Relaxed structures: Fm-3m Ni(110) on P63mc AlN(11-20)

6 cells of Ni(110) on 2 of AlN(11-20), with [1-10] along [0001]; the film is strained by +3.2% and +1.3% in the plane and −2.5% along its normal. The learned potential PET-MAD placed the film on the substrate, for up to three pairs of terminations. DFT then relaxed up to 6 Å on each side of the interface, with the rest of the substrate held and the rest of the film rigid, and the same atoms of each slab alone.

The interface (Al48N48Ni60), relaxed in r2SCAN+rVV10:
156
Lattice="4.9718 0 0 0 10.7442 0 0 0 43.2" pbc="T T F"
N 3.107 0.896 6.854
N 0.623 4.478 6.855
N 3.107 6.269 6.854
N 0.623 9.85 6.855
Al 4.869 0.734 7.025
Al 2.385 4.64 7.022
Al 4.869 6.106 7.025
Al 2.385 10.012 7.022
Al 2.488 1.804 8.337
Al 0.001 3.568 8.336
Al 2.488 7.176 8.337
Al 0.001 8.94 8.336
N 0.591 1.79 8.375
N 3.077 3.582 8.373
N 0.591 7.162 8.375
N 3.077 8.954 8.373
N 3.063 0.905 9.93
Al 4.963 0.891 9.949
N 0.577 4.468 9.93
Al 2.478 4.482 9.948
N 3.063 6.277 9.93
Al 4.963 6.263 9.949
N 0.577 9.84 9.93
Al 2.478 9.854 9.948
N 0.582 1.79 11.482
Al 2.478 1.794 11.485
N 3.068 3.582 11.482
Al 4.963 3.579 11.484
N 0.582 7.162 11.482
Al 2.478 7.166 11.485
N 3.068 8.954 11.482
Al 4.963 8.951 11.484
N 3.066 0.895 13.031
Al 4.963 0.895 13.031
N 0.58 4.477 13.031
Al 2.478 4.477 13.031
N 3.066 6.267 13.031
Al 4.963 6.267 13.031
N 0.58 9.849 13.031
Al 2.478 9.849 13.031
N 0.58 1.791 14.582
Al 2.478 1.791 14.582
N 3.066 3.581 14.582
Al 4.963 3.581 14.582
N 0.58 7.163 14.582
Al 2.478 7.163 14.582
N 3.066 8.954 14.582
Al 4.963 8.954 14.582
N 3.066 0.895 16.133
Al 4.963 0.895 16.133
N 0.58 4.477 16.133
Al 2.478 4.477 16.133
N 3.066 6.267 16.133
Al 4.963 6.267 16.133
N 0.58 9.849 16.133
Al 2.478 9.849 16.133
N 0.58 1.791 17.683
Al 2.478 1.791 17.683
N 3.066 3.581 17.683
Al 4.963 3.581 17.683
N 0.58 7.163 17.683
Al 2.478 7.163 17.683
N 3.066 8.954 17.683
Al 4.963 8.954 17.683
N 3.071 0.892 19.23
Al 4.967 0.894 19.23
N 0.585 4.48 19.23
Al 2.481 4.479 19.23
N 3.072 6.269 19.232
Al 4.969 6.268 19.237
N 0.586 9.847 19.231
Al 2.483 9.848 19.237
N 0.59 1.796 20.771
Al 2.484 1.79 20.776
N 3.076 3.577 20.771
Al 4.97 3.582 20.776
N 0.593 7.156 20.791
Al 2.489 7.171 20.777
Al 0.003 8.946 20.777
N 3.078 8.961 20.791
Al 0.004 0.894 22.319
N 3.094 0.899 22.332
N 0.609 4.473 22.332
Al 2.49 4.479 22.319
N 3.104 6.237 22.307
N 0.618 9.88 22.306
Al 0.014 6.258 22.369
Al 2.5 9.858 22.368
N 0.64 1.769 23.817
Al 2.489 1.873 23.831
Al 0.003 3.501 23.832
N 3.126 3.604 23.817
Al 2.478 7.147 23.777
N 0.661 7.235 23.808
N 3.147 8.881 23.807
Al 4.964 8.969 23.775
Ni 0.92 0.885 25.54
Ni 3.405 4.491 25.539
Ni 3.475 0.762 25.719
Ni 0.988 4.616 25.718
Ni 0.904 7.916 25.672
Ni 3.39 8.205 25.672
Ni 2.257 2.659 26.721
Ni 4.743 2.719 26.721
Ni 4.688 6.249 26.826
Ni 2.285 6.29 26.787
Ni 4.771 9.831 26.788
Ni 2.203 9.873 26.826
Ni 1.009 0.93 27.966
Ni 3.498 0.908 28.031
Ni 3.495 4.447 27.966
Ni 1.012 4.47 28.03
Ni 1.026 8.041 28.018
Ni 3.511 8.08 28.018
Ni 2.26 2.687 29.202
Ni 4.746 2.691 29.202
Ni 2.27 6.269 29.201
Ni 4.743 6.271 29.219
Ni 2.257 9.85 29.219
Ni 4.756 9.852 29.201
Ni 1.023 0.898 30.402
Ni 3.512 0.9 30.418
Ni 1.026 4.478 30.418
Ni 3.509 4.48 30.402
Ni 1.023 8.062 30.432
Ni 3.509 8.06 30.432
Ni 2.268 2.689 31.624
Ni 4.754 2.689 31.624
Ni 2.268 6.27 31.624
Ni 4.754 6.27 31.624
Ni 2.268 9.852 31.624
Ni 4.754 9.852 31.624
Ni 1.025 0.898 32.819
Ni 3.511 0.898 32.819
Ni 1.025 4.479 32.819
Ni 3.511 4.479 32.819
Ni 1.025 8.061 32.819
Ni 3.511 8.061 32.819
Ni 2.268 2.689 34.015
Ni 4.754 2.689 34.015
Ni 2.268 6.27 34.015
Ni 4.754 6.27 34.015
Ni 2.268 9.852 34.015
Ni 4.754 9.852 34.015
Ni 1.025 0.898 35.21
Ni 3.511 0.898 35.21
Ni 1.025 4.479 35.21
Ni 3.511 4.479 35.21
Ni 1.025 8.061 35.21
Ni 3.511 8.061 35.21
Ni 2.268 2.689 36.406
Ni 4.754 2.689 36.406
Ni 2.268 6.27 36.406
Ni 4.754 6.27 36.406
Ni 2.268 9.852 36.406
Ni 4.754 9.852 36.406

The strained slab of Fm-3m Ni(110) alone (Ni60), relaxed in r2SCAN+rVV10:
60
Lattice="4.9718 0 0 0 10.7442 0 0 0 24" pbc="T T F"
Ni 1.026 0.898 6.672
Ni 3.511 0.898 6.672
Ni 1.026 4.479 6.672
Ni 3.511 4.479 6.672
Ni 1.026 8.061 6.672
Ni 3.511 8.061 6.672
Ni 2.269 2.689 7.75
Ni 4.755 2.689 7.75
Ni 2.269 6.27 7.75
Ni 4.755 6.27 7.75
Ni 2.269 9.852 7.75
Ni 4.755 9.852 7.75
Ni 1.026 0.898 8.98
Ni 3.512 0.898 8.98
Ni 1.026 4.48 8.98
Ni 3.512 4.48 8.98
Ni 1.026 8.061 8.98
Ni 3.512 8.061 8.98
Ni 2.269 2.689 10.187
Ni 4.755 2.689 10.187
Ni 2.269 6.27 10.187
Ni 4.755 6.27 10.187
Ni 2.269 9.852 10.187
Ni 4.755 9.852 10.187
Ni 1.026 0.898 11.395
Ni 3.511 0.898 11.395
Ni 1.026 4.48 11.395
Ni 3.511 4.48 11.395
Ni 1.026 8.061 11.395
Ni 3.511 8.061 11.395
Ni 2.268 2.689 12.598
Ni 4.754 2.689 12.598
Ni 2.268 6.27 12.598
Ni 4.754 6.27 12.598
Ni 2.268 9.852 12.598
Ni 4.754 9.852 12.598
Ni 1.026 0.898 13.793
Ni 3.511 0.898 13.793
Ni 1.026 4.48 13.793
Ni 3.511 4.48 13.793
Ni 1.026 8.061 13.793
Ni 3.511 8.061 13.793
Ni 2.268 2.689 14.989
Ni 4.754 2.689 14.989
Ni 2.268 6.27 14.989
Ni 4.754 6.27 14.989
Ni 2.268 9.852 14.989
Ni 4.754 9.852 14.989
Ni 1.026 0.898 16.184
Ni 3.511 0.898 16.184
Ni 1.026 4.48 16.184
Ni 3.511 4.48 16.184
Ni 1.026 8.061 16.184
Ni 3.511 8.061 16.184
Ni 2.268 2.689 17.38
Ni 4.754 2.689 17.38
Ni 2.268 6.27 17.38
Ni 4.754 6.27 17.38
Ni 2.268 9.852 17.38
Ni 4.754 9.852 17.38
